Relaxed surfaces of Mo3Si (Pm-3n)

Miller indices refer to the conventional cell with roughly a = 4.9 Å. A slab's termination, or an adsorbate's site, needn't be the most stable one. Unless it was free, the lattice is the bulk crystal's, which may come from another functional.

A (210) slab (30 Mo and 10 Si atoms), relaxed in r2SCAN with the first 16 atoms held:
40
Lattice="4.8847 0 0 0 10.9226 0 0 0 24.9565" pbc="T T F"
Mo 2.442 1.638 10.567
Mo 1.221 4.369 10.567
Mo 3.664 4.369 10.567
Mo 2.442 7.1 10.567
Si 2.442 9.83 10.567
Mo 0 8.738 11.113
Si 0 2.185 11.659
Mo 0 6.554 12.205
Mo 1.221 0 12.751
Mo 3.664 0 12.751
Mo 2.442 2.731 12.751
Si 2.442 5.461 12.751
Mo 2.442 8.192 12.751
Mo 0 4.369 13.297
Si 0 8.738 13.844
Mo 0 2.185 14.39
Si 0 10.887 7.536
Mo 0 4.567 8.015
Mo 2.442 0.486 8.358
Si 2.442 3.257 8.357
Mo 2.442 5.906 8.424
Mo 1.203 8.787 8.514
Mo 3.682 8.787 8.514
Mo 0 2.29 8.882
Si 0 6.583 9.44
Mo 0 0.051 10.098
Si 2.442 1.108 14.902
Mo 2.442 3.875 14.948
Mo 1.228 6.569 14.916
Mo 3.657 6.569 14.916
Mo 2.442 9.288 14.975
Mo 0 10.92 15.601
Si 0 4.36 16.049
Mo 0 8.607 16.548
Mo 1.209 2.219 16.96
Mo 3.676 2.219 16.96
Mo 2.442 10.468 17.026
Mo 2.442 5.048 17.087
Si 2.442 7.692 17.193
Mo 0 6.412 17.473

A (320) slab (48 Mo and 16 Si atoms), relaxed in r2SCAN with the first 24 atoms held:
64
Lattice="4.8847 0 0 0 17.6122 0 0 0 25.0796" pbc="T T F"
Mo 2.442 8.806 10.677
Si 2.442 6.097 11.016
Mo 2.442 3.387 11.354
Mo 1.221 0.677 11.693
Mo 3.664 0.677 11.693
Mo 0 5.08 11.693
Si 0 9.483 11.693
Mo 0 13.887 11.693
Mo 2.442 15.58 12.032
Si 2.442 12.87 12.37
Mo 2.442 10.161 12.709
Mo 0 3.048 13.048
Mo 1.221 7.451 13.048
Mo 3.664 7.451 13.048
Mo 0 11.854 13.048
Si 0 16.257 13.048
Mo 2.442 4.742 13.387
Si 2.442 2.032 13.725
Mo 2.442 16.935 14.064
Mo 0 1.016 14.403
Si 0 5.419 14.403
Mo 0 9.822 14.403
Mo 1.221 14.225 14.403
Mo 3.664 14.225 14.403
Mo 2.442 0.389 7.434
Mo 0 2.591 7.837
Mo 0 11.399 7.802
Mo 1.187 15.579 7.808
Mo 3.698 15.579 7.808
Si 0 6.762 7.898
Mo 2.442 12.737 7.994
Si 2.442 10.141 8.303
Mo 2.442 7.348 8.65
Mo 0 0.425 8.845
Mo 0 9.253 8.939
Si 0 13.567 8.995
Mo 1.22 4.757 9.089
Mo 3.665 4.757 9.089
Mo 2.442 2.043 9.189
Si 2.442 16.93 9.727
Mo 2.442 14.174 9.988
Si 0 2.676 10.379
Mo 0 7.175 10.407
Mo 1.223 11.513 10.374
Mo 3.661 11.513 10.374
Mo 0 15.968 10.357
Mo 2.442 11.581 14.751
Si 2.442 8.842 15.046
Mo 2.442 6.175 15.395
Mo 1.23 3.407 15.742
Mo 3.655 3.407 15.742
Si 0 12.175 15.771
Mo 0 16.497 15.817
Mo 0 7.728 15.928
Mo 2.442 0.778 16.109
Si 2.442 15.605 16.451
Mo 2.442 12.992 16.762
Si 0 1.349 16.899
Mo 1.209 10.167 16.956
Mo 3.675 10.167 16.956
Mo 0 14.348 16.96
Mo 0 5.554 17.066
Mo 2.442 7.563 17.347
Si 2.442 4.909 17.619

A (311) slab (42 Mo and 14 Si atoms), relaxed in r2SCAN with the first 21 atoms held:
56
Lattice="6.9081 0 0 3.454 11.4557 0 0 0 24.8896" pbc="T T F"
Si 3.454 3.124 10.604
Mo 6.045 2.343 10.972
Mo 5.181 5.207 10.972
Mo 6.045 8.071 10.972
Si 3.454 7.29 11.34
Mo 4.318 0.781 11.708
Mo 7.772 6.509 11.708
Mo 8.635 9.373 11.708
Si 0 0 12.077
Mo 1.727 2.083 12.445
Mo 2.591 4.947 12.445
Mo 6.045 10.675 12.445
Si 6.908 4.166 12.813
Mo 4.318 3.385 13.181
Mo 5.181 6.249 13.181
Mo 4.318 9.113 13.181
Si 6.908 8.331 13.549
Mo 6.045 1.823 13.918
Mo 2.591 7.55 13.918
Mo 8.635 10.414 13.918
Si 3.454 1.041 14.286
Mo 8.849 7.235 7.467
Mo 7.916 10.3 7.565
Si 3.562 9.344 7.699
Mo 5.247 11.395 8.03
Mo 6.193 8.685 8.122
Mo 2.376 2.937 8.232
Si 6.79 2.034 8.42
Mo 4.145 1.427 8.79
Mo 5.091 4.166 8.786
Mo 4.399 7.073 8.835
Si 6.926 6.188 9.027
Mo 2.641 5.512 9.44
Mo 8.667 8.304 9.507
Mo 9.42 11.205 9.489
Si 6.872 10.436 9.913
Mo 1.662 0.999 10.205
Mo 7.779 3.904 10.214
Mo 4.265 9.628 10.252
Mo 7.739 5.965 14.607
Mo 0.878 0.241 14.683
Mo 1.663 3.155 14.676
Si 3.44 5.189 14.957
Mo 6.122 10.1 15.343
Mo 5.97 4.396 15.384
Mo 5.217 7.373 15.504
Si 3.509 9.392 15.801
Mo 7.878 8.541 15.991
Mo 5.077 0.009 16.109
Mo 4.133 2.741 16.088
Si 6.788 2.116 16.47
Mo 2.383 1.227 16.658
Mo 2.675 6.854 16.711
Mo 1.736 4.18 16.834
Si 6.99 6.278 17.104
Mo 4.494 5.315 17.274

A (110) slab (18 Mo and 6 Si atoms), relaxed in r2SCAN with the first 8 atoms held:
24
Lattice="4.8847 0 0 0 6.9081 0 0 0 24.0786" pbc="T T F"
Si 0 0 10.744
Si 2.442 3.454 10.744
Mo 2.442 0.864 11.608
Mo 0 2.591 11.608
Mo 1.221 5.181 12.471
Mo 3.664 5.181 12.471
Mo 0 0.864 13.335
Mo 2.442 2.591 13.335
Si 0 3.54 7.524
Si 2.442 6.823 7.524
Mo 2.442 4.231 8.088
Mo 0 6.131 8.088
Mo 1.221 1.727 9.036
Mo 3.664 1.727 9.036
Mo 0 4.413 9.885
Mo 2.442 5.949 9.885
Si 0 3.471 14.142
Si 2.442 6.891 14.142
Mo 2.442 4.364 15.18
Mo 0 5.998 15.18
Mo 1.221 1.727 15.761
Mo 3.664 1.727 15.761
Mo 0 4.107 16.636
Mo 2.442 6.255 16.636

A (310) slab (42 Mo and 14 Si atoms), relaxed in r2SCAN with the first 20 atoms held:
56
Lattice="4.8847 0 0 0 15.4469 0 0 0 25.0067" pbc="T T F"
Mo 2.442 6.565 10.766
Mo 0 10.427 10.766
Si 0 1.545 11.152
Si 2.442 9.268 11.152
Mo 0 8.11 11.538
Mo 2.442 11.971 11.538
Mo 1.221 14.675 11.924
Mo 3.664 14.675 11.924
Mo 2.442 1.931 12.31
Mo 0 5.793 12.31
Si 2.442 4.634 12.696
Si 0 12.358 12.696
Mo 0 3.476 13.083
Mo 2.442 7.337 13.083
Mo 1.221 10.04 13.469
Mo 3.664 10.04 13.469
Mo 0 1.159 13.855
Mo 2.442 12.744 13.855
Si 2.442 0 14.241
Si 0 7.723 14.241
Mo 1.224 13.136 7.538
Mo 3.661 13.136 7.538
Mo 2.442 0.345 7.761
Mo 0 4.388 7.891
Si 2.442 3.088 7.972
Si 0 10.83 8.127
Mo 0 2.083 8.491
Mo 2.442 5.695 8.494
Mo 1.196 8.535 8.958
Mo 3.689 8.535 8.958
Mo 2.442 11.138 9.097
Mo 0 15.127 9.14
Si 0 6.233 9.557
Si 2.442 13.893 9.672
Mo 2.442 1.185 9.96
Mo 0 12.798 10.05
Mo 1.229 3.868 10.398
Mo 3.656 3.868 10.398
Mo 0 14.252 14.523
Mo 2.442 2.738 14.638
Mo 1.228 5.413 14.993
Mo 3.657 5.413 14.993
Mo 2.442 8.09 15.407
Mo 0 11.908 15.449
Si 0 3.079 15.824
Si 2.442 10.873 15.873
Mo 0 9.551 16.123
Mo 2.442 13.618 16.195
Mo 1.197 0.772 16.42
Mo 3.688 0.772 16.42
Mo 2.442 3.583 16.908
Mo 0 7.195 16.897
Si 0 13.996 17.07
Si 2.442 6.163 17.404
Mo 0 4.901 17.528
Mo 2.442 8.8 17.573

A (311) slab (84 Mo and 28 Si atoms), relaxed in r2SCAN:
112
Lattice="11.9651 0 0 -3.9884 13.228 0 0 0 24.8896" pbc="T T F"
Si 11.919 0.095 7.534
Mo 1.451 2.25 7.767
Mo -0.624 8.854 7.824
Mo 10.613 2.32 7.884
Mo 4.129 3.782 7.918
Mo 8.495 9.005 7.886
Mo 2.129 10.381 7.92
Si 4.002 1.108 8.05
Si 2.011 7.712 8.039
Mo 6.478 0.081 8.385
Mo 4.472 6.659 8.374
Mo 9.503 0.289 8.531
Mo 2.151 5.018 8.477
Mo 7.491 6.938 8.521
Mo 0.183 11.629 8.502
Si 7.947 2.474 8.73
Si 5.942 9.077 8.757
Mo 7.362 11.269 8.999
Mo 9.401 4.645 9.092
Mo -1.962 12.906 9.096
Mo 6.527 4.773 9.16
Mo 0.097 6.295 9.194
Mo 4.518 11.362 9.188
Si 0.013 3.664 9.474
Si -1.994 10.292 9.467
Mo 5.504 2.612 9.842
Mo -1.961 7.485 9.769
Mo 2.474 2.484 9.891
Mo 0.502 9.108 9.869
Mo 3.505 9.213 9.854
Mo 0.054 0.911 9.975
Si 3.999 4.816 10.294
Si 2.012 11.438 10.292
Mo 5.448 7.089 10.542
Mo 4.486 0.489 10.622
Mo 7.439 0.48 10.552
Mo 9.987 2.116 10.63
Mo 2.485 7.09 10.62
Mo 8.015 8.73 10.619
Si 7.984 6.015 10.951
Si 5.995 12.627 10.977
Mo 10.436 4.933 11.303
Mo 1.505 4.963 11.345
Mo -0.485 11.575 11.322
Mo 8.445 11.572 11.276
Mo 7.99 3.295 11.355
Mo 6.001 9.903 11.357
Si 2 0.54 11.726
Si -0.035 7.18 11.7
Mo -1.482 9.462 12.038
Mo 0.518 2.86 12.094
Mo 3.494 2.851 12.113
Mo 5.987 4.506 12.062
Mo 1.489 9.456 12.102
Mo 3.994 11.113 12.072
Si 5.983 1.811 12.448
Si 3.988 8.411 12.442
Mo 8.482 0.765 12.787
Mo 3.984 5.716 12.827
Mo 6.477 7.37 12.776
Mo 9.453 7.361 12.796
Mo 1.988 12.337 12.818
Mo 11.453 0.759 12.852
Si 10.006 3.042 13.19
Si 7.971 9.682 13.164
Mo 3.97 0.319 13.533
Mo 8.466 5.259 13.544
Mo 1.981 6.926 13.534
Mo -0.465 5.289 13.587
Mo -2.462 11.878 13.613
Mo 6.467 11.875 13.568
Si 1.987 4.207 13.939
Si -0.012 10.823 13.912
Mo 1.956 1.492 14.27
Mo 4.523 3.132 14.348
Mo 7.486 3.131 14.27
Mo -0.016 8.106 14.259
Mo 2.532 9.742 14.338
Mo 5.485 9.733 14.267
Si 5.972 5.406 14.595
Si 3.97 12.012 14.598
Mo -2.048 9.311 14.914
Mo 6.466 1.008 15.036
Mo 9.469 1.114 15.021
Mo 4.467 7.61 15.048
Mo 7.497 7.737 14.999
Mo -0.033 2.737 15.12
Si 9.958 6.557 15.416
Si 7.976 13.157 15.422
Mo 9.874 3.927 15.695
Mo 3.444 5.449 15.729
Mo 1.465 12.088 15.702
Mo 0.57 5.576 15.798
Mo 7.945 10.543 15.794
Mo -1.379 12.18 15.891
Si 4.029 1.145 16.133
Si 2.024 7.748 16.159
Mo 2.48 3.284 16.369
Mo 7.82 5.204 16.413
Mo 0.468 9.933 16.359
Mo 5.799 11.82 16.387
Mo 5.499 3.562 16.516
Mo 3.493 10.141 16.505
Si 5.969 9.114 16.84
Si 7.96 2.509 16.851
Mo 1.476 1.217 17.003
Mo 5.841 6.44 16.971
Mo -0.642 7.901 17.005
Mo 3.854 13.069 16.969
Mo 10.595 1.368 17.066
Mo 8.52 7.972 17.123
Si -1.948 10.127 17.356

A (311) slab (42 Mo and 14 Si atoms), relaxed in r2SCAN with the first 20 atoms held:
56
Lattice="6.9081 0 0 3.454 11.4557 0 0 0 24.5214" pbc="T T F"
Si 3.454 7.29 10.604
Mo 4.318 0.781 10.972
Mo 7.772 6.509 10.972
Mo 8.635 9.373 10.972
Si 0 0 11.34
Mo 1.727 2.083 11.708
Mo 2.591 4.947 11.708
Mo 6.045 10.675 11.708
Si 6.908 4.166 12.077
Mo 4.318 3.385 12.445
Mo 5.181 6.249 12.445
Mo 4.318 9.113 12.445
Si 6.908 8.331 12.813
Mo 6.045 1.823 13.181
Mo 2.591 7.55 13.181
Mo 8.635 10.414 13.181
Si 3.454 1.041 13.549
Mo 0.864 0.26 13.918
Mo 1.727 3.124 13.918
Mo 7.772 5.988 13.918
Mo 6.171 8.653 7.537
Mo 5.198 11.297 7.457
Mo 2.439 2.977 7.571
Si 6.822 2.068 7.674
Mo 5.113 4.127 8.011
Mo 4.201 1.411 8.118
Mo 4.485 7.093 8.17
Si 6.988 6.231 8.393
Mo 8.649 8.261 8.736
Mo 2.695 5.546 8.799
Mo 9.471 11.273 8.834
Si 6.98 10.432 9.102
Mo 4.291 9.65 9.425
Mo 1.686 1.02 9.49
Mo 7.824 3.938 9.479
Si 3.476 3.142 9.92
Mo 6.079 2.347 10.247
Mo 5.222 5.186 10.184
Mo 6.049 8.104 10.277
Si 3.459 5.188 14.244
Mo 6.063 10.101 14.558
Mo 6.02 4.4 14.681
Mo 5.253 7.326 14.661
Si 3.399 9.352 15.025
Mo 4.25 2.812 15.337
Mo 7.821 8.566 15.434
Mo 5.161 0.102 15.479
Si 6.853 2.105 15.8
Mo 2.474 1.227 15.998
Mo 2.754 6.878 16.049
Mo 1.802 4.153 16.108
Si 7.021 6.26 16.479
Mo 4.499 5.391 16.626
Mo 4.288 11.03 16.653
Mo 5.142 8.412 16.768
Si 6.823 10.434 16.984
